Relaxed crystal structures

Ca3Si2As4 (P21/c), relaxed in r2SCAN:
{"group": "P2_1/c", "cell": {"a": 7.284, "b": 17.683, "c": 7.15, "beta": 111.64}, "sites": [["Ca", "4e", 0.2192, 0.1838, 0.0129], ["Ca", "4e", 0.2548, 0.0602, 0.5114], ["Ca", "4e", 0.2612, 0.5594, 0.5027], ["Si", "4e", 0.2121, 0.6295, 0.0297], ["Si", "4e", 0.3153, 0.7402, 0.9202], ["As", "4e", 0.0081, 0.5616, 0.7521], ["As", "4e", 0.0385, 0.687, 0.2228], ["As", "4e", 0.4966, 0.1972, 0.7716], ["As", "4e", 0.4977, 0.5678, 0.2417]]}

As2Se5 (P21/c), relaxed in r2SCAN:
{"group": "P2_1/c", "cell": {"a": 7.64, "b": 12.398, "c": 9.2, "beta": 88.75}, "sites": [["As", "4e", 0.0591, 0.2935, 0.1488], ["As", "4e", 0.6438, 0.1819, 0.0319], ["Se", "4e", 0.8428, 0.3236, 0.9672], ["Se", "4e", 0.2889, 0.3938, 0.026], ["Se", "4e", 0.4113, 0.2534, 0.8864], ["Se", "4e", 0.0022, 0.4455, 0.3173], ["Se", "4e", 0.7004, 0.0518, 0.8319]]}

As2Te2Se (R-3m), relaxed in r2SCAN:
{"group": "R-3m", "cell": {"a": 3.969, "c": 30.607}, "sites": [["As", "6c", 0, 0, 0.3883], ["Te", "6c", 0, 0, 0.2257], ["Se", "3a", 0, 0, 0]]}

As2Te2Se (P21/c), relaxed in r2SCAN:
{"group": "P2_1/n", "cell": {"a": 12.757, "b": 10.66, "c": 4.577, "beta": 89.23}, "sites": [["As", "4e", 0.2759, 0.2003, 0.8729], ["As", "4e", 0.4956, 0.3238, 0.3872], ["Se", "4e", 0.4104, 0.1324, 0.5284], ["Te", "4e", 0.3509, 0.4164, 0.0352], ["Te", "4e", 0.129, 0.3038, 0.5462]]}

As16S17 (P1), relaxed in r2SCAN:
{"group": "P1", "cell": {"a": 6.991, "b": 7.226, "c": 19.3, "alpha": 80.46, "beta": 79.29, "gamma": 87.43}, "sites": [["As", "1a", 0, 0, 0], ["As", "1a", -0.0152, -0.0101, 0.4986], ["As", "1a", -0.075, 0.0117, 0.6795], ["As", "1a", -0.0557, 0.0323, 0.1799], ["As", "1a", -0.0472, 0.6653, 0.6542], ["As", "1a", -0.0304, 0.6846, 0.1582], ["As", "1a", 0.0792, 0.4769, 0.3746], ["As", "1a", 0.1506, 0.5255, 0.858], ["As", "1a", 0.3141, 0.947, 0.5448], ["As", "1a", 0.3308, 0.9596, 0.0451], ["As", "1a", 0.4408, 0.7044, 0.7816], ["As", "1a", 0.4877, 0.7519, 0.2731], ["As", "1a", 0.519, 0.4139, 0.2471], ["As", "1a", 0.5435, 0.3843, 0.7496], ["As", "1a", 0.5855, 0.4264, 0.4291], ["As", "1a", 0.6033, 0.4405, 0.9299], ["S", "1a", 0.1697, 0.7675, 0.3192], ["S", "1a", 0.2337, 0.0965, 0.6389], ["S", "1a", 0.2541, 0.1142, 0.1379], ["S", "1a", 0.2107, 0.3214, 0.2853], ["S", "1a", 0.2249, 0.3037, 0.7868], ["S", "1a", 0.2709, 0.6597, 0.61], ["S", "1a", 0.287, 0.6743, 0.112], ["S", "1a", 0.2597, 0.4027, 0.4611], ["S", "1a", 0.2754, 0.4235, 0.9564], ["S", "1a", 0.6169, 0.7286, 0.8626], ["S", "1a", 0.6307, 0.7217, 0.3693], ["S", "1a", 0.6725, 0.2754, 0.3346], ["S", "1a", 0.6935, 0.27, 0.8413], ["S", "1a", 0.815, 0.1465, 0.5815], ["S", "1a", 0.8345, 0.1635, 0.0813], ["S", "1a", 0.8532, 0.7118, 0.5489], ["S", "1a", 0.868, 0.7245, 0.0535]]}

As4S (Pmma), relaxed in r2SCAN:
{"group": "Pmma", "cell": {"a": 15.655, "b": 3.626, "c": 4.817}, "sites": [["S", "2e", 0.25, 0, 0.196], ["As", "4i", 0.3618, 0, 0.8983], ["As", "4j", 0.4372, 0.5, 0.1558]]}

As8S3 (R32), relaxed in r2SCAN:
{"group": "R32", "cell": {"a": 8.798, "c": 15.688}, "sites": [["As", "6c", 0, 0, 0.1361], ["As", "18f", 0.1928, 0.2843, 0.0644], ["S", "9d", 0.3414, 0, 0]]}
